Relaxed structures: I41/amd WB(001) on P-1 In4Sn3O12(01-1)

8 cells of WB(001) on 1 of In4Sn3O12(01-1), with [100] along [100]; the film is strained by +1.3% and −1.1% in the plane and +0.1% along its normal. The learned potential PET-MAD placed the film on the substrate, for up to three pairs of terminations. DFT then relaxed up to 6 Å on each side of the interface, with the rest of the substrate held and the rest of the film rigid, and the same atoms of each slab alone.

The interface (48 B, 32 In, 96 O, 24 Sn and 48 W atoms), relaxed in r2SCAN+rVV10:
248
Lattice="6.1776 0 0 -3.0839 12.6525 0 0 0 50.4" pbc="T T F"
O -0.537 9.841 7.499
O -0.319 6.119 7.74
O 2.554 8.165 7.696
O 2.652 11.388 7.917
O -0.229 3.133 7.965
O 2.622 4.428 8.004
In -1.493 8.031 8.287
O 1.015 0.753 8.376
Sn 1.66 2.678 8.533
Sn 4.676 4.647 8.504
Sn -1.579 11.306 8.522
In 5.01 0.622 8.623
In 1.66 6.465 8.554
In 1.424 9.781 8.566
O 3.591 2.14 8.974
O 0.275 11.827 9.15
O 3.774 6.385 9.341
O 0.409 8.098 9.556
O -2.11 9.632 9.583
O 1.381 2.698 10.544
O 4.867 4.27 10.485
O 1.464 5.96 10.723
O 5.053 0.69 10.784
O 1.71 10.177 10.855
O -1.807 11.826 11.023
In 3.817 2.563 11.2
In 0.399 11.731 11.316
In 3.542 5.998 11.436
Sn 0.72 7.905 11.55
Sn 3.606 9.855 11.505
Sn 0.678 1.048 11.641
In 0.519 4.419 11.73
O 2.798 7.976 11.862
O -0.611 9.429 12.061
O -0.721 6.425 12.211
O 2.695 1.104 12.258
O 2.88 4.139 12.38
O -0.46 2.64 12.476
O 0.616 11.608 13.428
O 3.421 10.103 13.524
O 0.537 0.468 13.638
O 0.836 7.831 13.696
O 0.717 4.874 13.87
O 3.47 6.267 14.101
In -0.4 9.856 14.194
Sn 2.545 0.568 14.301
Sn -0.62 6.394 14.328
Sn 2.652 4.388 14.41
In 2.726 8.268 14.499
In -0.271 2.489 14.557
O 1.902 2.479 14.738
In 2.477 11.666 14.663
O 4.562 4.045 15.02
O 4.377 0.963 15.067
O -1.372 8.28 15.147
O -1.15 11.539 15.376
O 1.443 9.921 15.473
O -0.311 6.175 16.332
O 2.283 4.557 16.43
O -0.16 2.481 16.738
O 2.505 7.816 16.658
O 2.748 12.051 16.785
O 2.314 0.964 17.067
In 4.834 4.429 17.142
In 4.488 0.954 17.248
In -1.593 7.828 17.306
Sn -1.52 11.708 17.395
Sn 1.672 2.875 17.504
Sn 1.752 9.702 17.477
In 1.532 6.239 17.611
O -2.337 9.829 17.704
O 0.415 11.222 17.935
O 0.296 8.264 18.109
O 3.679 2.975 18.167
O 3.889 5.993 18.282
O 0.517 4.488 18.377
O 4.71 0.797 19.331
O -1.745 11.945 19.426
O 1.548 2.31 19.541
O 1.847 9.673 19.599
O 1.728 6.716 19.773
O -1.697 8.109 20.004
In 0.611 11.698 20.097
Sn 3.556 2.41 20.204
Sn 0.391 8.236 20.231
Sn 3.663 6.23 20.313
In -2.441 10.109 20.402
In 0.74 4.331 20.46
In 0.394 0.856 20.566
O 2.913 4.321 20.641
O -0.605 5.887 20.923
O 5.388 2.804 20.97
O -0.361 10.122 21.05
O 2.945 0.728 21.278
O 2.454 11.763 21.376
O 0.7 8.017 22.235
O 3.293 6.399 22.332
O 0.851 4.322 22.641
O 3.515 9.658 22.561
O 0.666 1.24 22.688
O 3.325 2.806 22.97
In -0.333 6.271 23.045
In -0.679 2.796 23.151
In -0.582 9.67 23.209
Sn 2.575 0.897 23.298
Sn 2.683 4.717 23.407
Sn 2.763 11.544 23.38
In 2.543 8.081 23.514
O -1.326 11.67 23.607
O 4.51 0.411 23.838
O 1.307 10.106 24.012
O 4.69 4.817 24.07
O -1.278 7.834 24.184
O 1.528 6.33 24.28
O -0.512 2.653 25.248
O 2.378 1.138 25.339
O 2.599 4.098 25.478
O 2.835 11.525 25.488
O 2.714 8.566 25.675
In 4.693 0.919 26.035
O -0.707 9.946 25.96
Sn 1.39 10.09 26.089
Sn 4.56 4.267 26.208
Sn -1.546 8.061 26.198
In 1.768 6.179 26.341
O 3.9 6.194 26.348
In -1.471 11.968 26.287
In 1.361 2.685 26.419
O 0.343 7.69 26.772
O 0.285 4.628 26.854
O 0.63 11.959 26.914
O 0.386 0.958 27.268
O 4.139 2.534 27.399
O 1.712 9.809 28.075
O -1.92 8.11 28.339
O -1.725 11.495 28.398
O 1.873 6.258 28.49
O 1.734 2.893 28.55
O 4.317 4.784 28.571
In 0.526 8.085 28.83
In 0.437 4.698 29.005
In 0.357 11.395 28.951
Sn 0.813 1.01 29.332
In 3.575 9.887 29.3
Sn 3.67 2.96 29.396
Sn 3.675 6.455 29.523
O 2.93 0.544 29.907
O -0.362 3.059 30.023
O -0.279 6.504 30.008
O -0.355 9.657 30.018
O 2.035 11.319 30.309
O 2.089 8.499 30.382
B 1.499 8.089 31.589
B 1.464 11.218 31.571
B 1.469 4.885 31.81
B 4.534 1.738 31.894
B 1.454 1.771 31.871
B 4.538 4.88 31.861
B -1.669 8.041 31.918
B -1.692 11.252 31.857
W 2.97 0.22 32.103
W -0.117 3.319 32.077
W -0.085 6.467 32.091
W -0.186 9.66 32.141
W -0.05 0.243 32.164
W 3.007 3.303 32.162
W 3.067 6.41 32.225
W 2.997 9.617 32.324
W 1.45 8.052 34.004
W 1.465 11.249 33.983
W 1.444 1.725 34.096
W 4.542 1.733 34.107
W 1.431 4.904 34.082
W 4.555 4.905 34.098
W -1.62 8.061 34.11
W -1.626 11.23 34.078
B 2.996 0.165 34.706
B 6.086 0.159 34.699
B -0.091 3.319 34.72
B 2.994 3.325 34.708
B -0.086 6.476 34.724
B 2.998 6.474 34.711
B -0.081 9.652 34.69
B 3.006 9.651 34.717
B 1.448 9.651 35.723
B 4.538 0.148 35.77
B 1.45 0.152 35.797
B 1.449 3.318 35.788
B 4.539 3.322 35.795
B 1.452 6.487 35.768
B 4.541 6.481 35.811
B -1.629 9.651 35.803
W -0.099 1.735 36.506
W 2.997 1.738 36.507
W -0.086 4.902 36.509
W 2.987 4.902 36.501
W -0.077 8.071 36.492
W 2.976 8.069 36.483
W -0.074 11.224 36.484
W 2.978 11.222 36.477
W 1.448 0.156 38.257
W 4.536 0.156 38.257
W 1.449 3.319 38.257
W 4.537 3.319 38.257
W 1.45 6.482 38.257
W 4.539 6.482 38.257
W -1.638 9.645 38.257
W 1.451 9.645 38.257
B -0.097 1.739 38.946
B 2.992 1.739 38.946
B -0.095 4.902 38.946
B 2.993 4.902 38.946
B -0.094 8.066 38.946
B 2.995 8.066 38.946
B -0.093 11.229 38.946
B 2.996 11.229 38.946
B 2.991 0.158 40.035
B 6.079 0.158 40.035
B -0.097 3.321 40.035
B 2.992 3.321 40.035
B -0.096 6.485 40.035
B 2.993 6.485 40.035
B -0.095 9.648 40.035
B 2.994 9.648 40.035
W 1.448 1.739 40.67
W 4.537 1.739 40.67
W 1.45 4.902 40.67
W 4.538 4.902 40.67
W -1.638 8.066 40.67
W 1.451 8.066 40.67
W -1.637 11.229 40.67
W 1.452 11.229 40.67
W 2.99 0.156 42.487
W 6.079 0.156 42.487
W -0.098 3.32 42.487
W 2.991 3.32 42.487
W -0.097 6.483 42.487
W 2.992 6.483 42.487
W -0.095 9.646 42.487
W 2.993 9.646 42.487
B 1.446 1.739 42.975
B 4.535 1.739 42.975
B 1.447 4.902 42.975
B 4.536 4.902 42.975
B -1.64 8.065 42.975
B 1.449 8.065 42.975
B -1.639 11.228 42.975
B 1.45 11.228 42.975

The strained slab of I41/amd WB(001) alone (48 B and 48 W atoms), relaxed in r2SCAN+rVV10:
96
Lattice="6.1776 0 0 -3.0839 12.6525 0 0 0 25.6" pbc="T T F"
B 1.432 1.672 7.217
B 4.521 1.672 7.217
B 1.433 4.835 7.217
B 4.522 4.835 7.217
B -1.654 7.998 7.217
B 1.435 7.998 7.217
B -1.653 11.161 7.217
B 1.436 11.161 7.217
W 2.976 0.09 7.667
W 6.065 0.09 7.667
W -0.112 3.253 7.667
W 2.977 3.253 7.667
W -0.11 6.416 7.667
W 2.978 6.416 7.667
W -0.109 9.579 7.667
W 2.98 9.579 7.667
W 1.432 1.671 9.495
W 4.521 1.671 9.495
W 1.434 4.835 9.495
W 4.522 4.835 9.495
W -1.654 7.998 9.495
W 1.435 7.998 9.495
W -1.653 11.161 9.495
W 1.436 11.161 9.495
B 2.976 0.09 10.15
B 6.065 0.09 10.15
B -0.112 3.253 10.15
B 2.977 3.253 10.15
B -0.11 6.416 10.15
B 2.978 6.416 10.15
B -0.109 9.579 10.15
B 2.98 9.579 10.15
B 1.432 0.09 11.224
B 4.521 0.09 11.224
B 1.433 3.253 11.224
B 4.522 3.253 11.224
B 1.434 6.416 11.224
B 4.523 6.416 11.224
B -1.654 9.579 11.224
B 1.435 9.579 11.224
W -0.112 1.672 11.909
W 2.977 1.671 11.909
W -0.111 4.835 11.909
W 2.978 4.835 11.909
W -0.11 7.998 11.909
W 2.979 7.998 11.909
W -0.109 11.161 11.909
W 2.98 11.161 11.909
W 1.432 0.09 13.686
W 4.521 0.09 13.686
W 1.433 3.253 13.686
W 4.522 3.253 13.686
W 1.434 6.416 13.686
W 4.523 6.416 13.686
W -1.653 9.579 13.686
W 1.436 9.579 13.686
B -0.112 1.673 14.374
B 2.977 1.673 14.374
B -0.111 4.836 14.374
B 2.978 4.836 14.374
B -0.11 8 14.374
B 2.979 8 14.374
B -0.109 11.163 14.374
B 2.98 11.163 14.374
B 2.975 0.092 15.464
B 6.064 0.092 15.464
B -0.113 3.255 15.464
B 2.976 3.255 15.464
B -0.111 6.419 15.464
B 2.977 6.419 15.464
B -0.11 9.582 15.464
B 2.979 9.582 15.464
W 1.433 1.673 16.098
W 4.522 1.673 16.098
W 1.434 4.836 16.098
W 4.523 4.836 16.098
W -1.654 8 16.098
W 1.435 8 16.098
W -1.652 11.163 16.098
W 1.436 11.163 16.098
W 2.974 0.09 17.916
W 6.063 0.09 17.916
W -0.114 3.253 17.916
W 2.975 3.253 17.916
W -0.112 6.417 17.916
W 2.977 6.417 17.916
W -0.111 9.58 17.916
W 2.978 9.58 17.916
B 1.431 1.673 18.404
B 4.519 1.673 18.404
B 1.432 4.836 18.404
B 4.521 4.836 18.404
B -1.656 7.999 18.404
B 1.433 7.999 18.404
B -1.655 11.162 18.404
B 1.434 11.162 18.404

The interface (48 B, 32 In, 96 O, 24 Sn and 48 W atoms), relaxed in r2SCAN+rVV10:
248
Lattice="6.1776 0 0 -3.0839 12.6525 0 0 0 50.4" pbc="T T F"
O 1.531 2.589 7.533
O 4.722 4.396 7.555
O 4.942 0.688 7.764
O 1.516 6.141 7.814
O 1.77 10.111 7.892
O -1.668 11.743 7.999
In 3.746 2.611 8.239
In 0.521 11.776 8.355
Sn 0.649 1.051 8.536
In 0.521 4.355 8.499
In 3.568 5.914 8.534
Sn 3.651 9.95 8.577
Sn 0.87 7.894 8.673
O 2.971 8.017 8.826
O -0.567 9.37 8.822
O -0.71 6.542 9.245
O 2.708 1.037 9.301
O -0.469 2.642 9.444
O 2.76 4.134 9.437
O 0.648 11.524 10.441
O 0.536 0.423 10.587
O 3.533 10.114 10.584
O 0.865 7.939 10.733
O 0.671 4.87 10.874
O 3.451 6.263 11.089
In -0.366 9.849 11.234
Sn 2.537 0.562 11.295
Sn -0.624 6.369 11.33
Sn 2.596 4.374 11.435
In -0.29 2.516 11.525
In 2.767 8.273 11.543
In 2.489 11.691 11.687
O 1.863 2.454 11.765
O 4.521 4.035 12.042
O 4.378 0.945 12.069
O -1.347 8.265 12.163
O -1.13 11.54 12.396
O 1.496 9.928 12.493
O -0.311 6.175 13.348
O 2.283 4.557 13.446
O 2.505 7.816 13.674
O -0.16 2.481 13.754
O 2.748 12.051 13.801
O 2.314 0.964 14.083
In 4.834 4.429 14.158
In 4.488 0.954 14.264
In -1.593 7.828 14.322
Sn -1.52 11.708 14.411
Sn 1.672 2.875 14.52
Sn 1.752 9.702 14.493
In 1.532 6.239 14.627
O -2.337 9.829 14.72
O 0.415 11.222 14.951
O 0.296 8.264 15.125
O 3.679 2.975 15.183
O 3.889 5.993 15.298
O 0.517 4.488 15.393
O 4.71 0.797 16.347
O -1.745 11.945 16.442
O 1.548 2.31 16.557
O 1.847 9.673 16.615
O 1.728 6.716 16.789
O -1.697 8.109 17.02
In 0.611 11.698 17.113
Sn 3.556 2.41 17.22
Sn 0.391 8.236 17.247
Sn 3.663 6.23 17.329
In -2.441 10.109 17.418
In 0.74 4.331 17.476
In 0.394 0.856 17.582
O 2.913 4.321 17.657
O -0.605 5.887 17.939
O 5.388 2.804 17.986
O -0.361 10.122 18.066
O 2.945 0.728 18.294
O 2.454 11.763 18.392
O 3.293 6.399 19.348
O 0.7 8.017 19.251
O 3.515 9.658 19.577
O 0.666 1.24 19.704
O 0.851 4.322 19.657
O 3.325 2.806 19.986
In -0.333 6.271 20.061
In -0.679 2.796 20.167
In -0.582 9.67 20.225
Sn 2.575 0.897 20.314
Sn 2.683 4.717 20.423
Sn 2.763 11.544 20.396
In 2.543 8.081 20.53
O -1.326 11.67 20.623
O 4.51 0.411 20.854
O 1.307 10.106 21.028
O 4.69 4.817 21.086
O -1.278 7.834 21.2
O 1.528 6.33 21.296
O -0.456 2.639 22.25
O 2.349 1.134 22.345
O 2.559 4.152 22.46
O 2.858 11.515 22.518
O 2.739 8.558 22.692
O -0.686 9.951 22.923
In 4.706 0.887 23.016
Sn 4.567 4.252 23.123
Sn 1.402 10.078 23.15
Sn -1.504 8.072 23.232
In -1.43 11.951 23.321
In 1.75 6.173 23.379
In 1.405 2.698 23.485
O 3.924 6.162 23.56
O 0.406 7.729 23.842
O 0.221 4.646 23.889
O 0.65 11.964 23.969
O 3.956 2.57 24.197
O 0.371 0.952 24.294
O 1.659 9.843 25.17
O -1.82 8.224 25.279
O -1.637 11.442 25.466
O 1.647 3.136 25.61
O 1.863 6.193 25.56
O 4.349 4.638 25.866
In 0.665 8.113 26.006
In 0.331 4.681 26.081
Sn 3.539 2.744 26.188
In 0.391 11.506 26.164
Sn 0.683 0.749 26.263
O 2.731 0.878 26.311
Sn 3.696 6.541 26.345
In 3.51 9.897 26.343
O 5.479 2.274 26.712
O 2.326 11.992 26.843
O -0.44 6.65 27.038
O 2.578 8.165 27.228
O -0.153 9.619 27.328
O 0.621 4.471 28.237
O 3.648 5.865 28.247
O 3.251 2.839 28.276
O 0.741 0.768 28.371
O -2.489 10.376 28.451
O 0.236 11.95 28.495
In -0.628 2.682 28.787
Sn 2.368 11.923 28.928
Sn -0.519 6.026 29.044
In 2.79 8.404 29.298
Sn -0.535 10.199 29.288
In 2.603 1.093 29.36
In 2.539 4.606 29.412
O 1.316 6.983 29.811
O 4.771 0.984 29.901
O -1.452 7.563 29.916
O 1.566 10.215 29.875
O 4.814 4.282 29.997
O 0.8 2.595 30.495
B 0.071 2.502 31.661
B 0.094 11.98 31.743
B 3.225 11.991 31.666
B 3.197 2.509 31.781
B 0.085 5.678 31.797
B 3.157 5.688 31.785
B 0.1 8.836 31.822
B 3.179 8.828 31.764
W 4.723 0.879 32.049
W 1.586 7.236 31.989
W -1.468 7.273 32.026
W -1.398 10.397 32.025
W 1.653 10.405 32.013
W 1.677 0.902 32.111
W 1.665 4.113 32.057
W 4.707 4.153 32.075
W 0.124 2.51 33.94
W 3.221 2.512 34.001
W 0.099 5.678 34.004
W 3.205 5.671 34.015
W 0.114 8.833 34.013
W 3.18 8.826 33.978
W 0.125 11.986 33.985
W 3.184 11.986 33.959
B 1.659 0.916 34.591
B 4.749 0.928 34.612
B 1.657 4.096 34.614
B 4.746 4.089 34.636
B -1.441 7.254 34.627
B 1.65 7.257 34.618
B -1.44 10.409 34.602
B 1.655 10.412 34.621
B 0.107 0.923 35.668
B 3.194 0.921 35.697
B 0.11 4.082 35.69
B 3.196 4.086 35.711
B 0.108 7.254 35.709
B 3.191 7.259 35.703
B 0.102 10.418 35.703
B 3.198 10.414 35.684
W 1.638 2.498 36.395
W 4.748 2.498 36.406
W 1.647 5.669 36.413
W 4.744 5.671 36.419
W -1.442 8.833 36.413
W 1.654 8.843 36.418
W -1.443 11.999 36.4
W 1.66 12.003 36.405
W 0.103 0.925 38.17
W 3.192 0.925 38.17
W 0.105 4.088 38.17
W 3.193 4.088 38.17
W 0.106 7.251 38.17
W 3.195 7.251 38.17
W 0.107 10.414 38.17
W 3.196 10.414 38.17
B 1.648 2.509 38.859
B 4.737 2.509 38.859
B 1.649 5.672 38.859
B 4.738 5.672 38.859
B -1.438 8.835 38.859
B 1.651 8.835 38.859
B -1.437 11.998 38.859
B 1.652 11.998 38.859
B 1.647 0.928 39.948
B 4.735 0.928 39.948
B 1.648 4.091 39.948
B 4.737 4.091 39.948
B -1.44 7.254 39.948
B 1.649 7.254 39.948
B -1.439 10.417 39.948
B 1.65 10.417 39.948
W 0.104 2.509 40.583
W 3.193 2.509 40.583
W 0.106 5.672 40.583
W 3.194 5.672 40.583
W 0.107 8.835 40.583
W 3.196 8.835 40.583
W 0.108 11.998 40.583
W 3.197 11.998 40.583
W 1.646 0.926 42.4
W 4.734 0.926 42.4
W 1.647 4.089 42.4
W 4.736 4.089 42.4
W -1.441 7.252 42.4
W 1.648 7.252 42.4
W -1.439 10.415 42.4
W 1.649 10.415 42.4
B 0.102 2.508 42.888
B 3.191 2.508 42.888
B 0.103 5.671 42.888
B 3.192 5.671 42.888
B 0.105 8.834 42.888
B 3.193 8.834 42.888
B 0.106 11.997 42.888
B 3.195 11.997 42.888
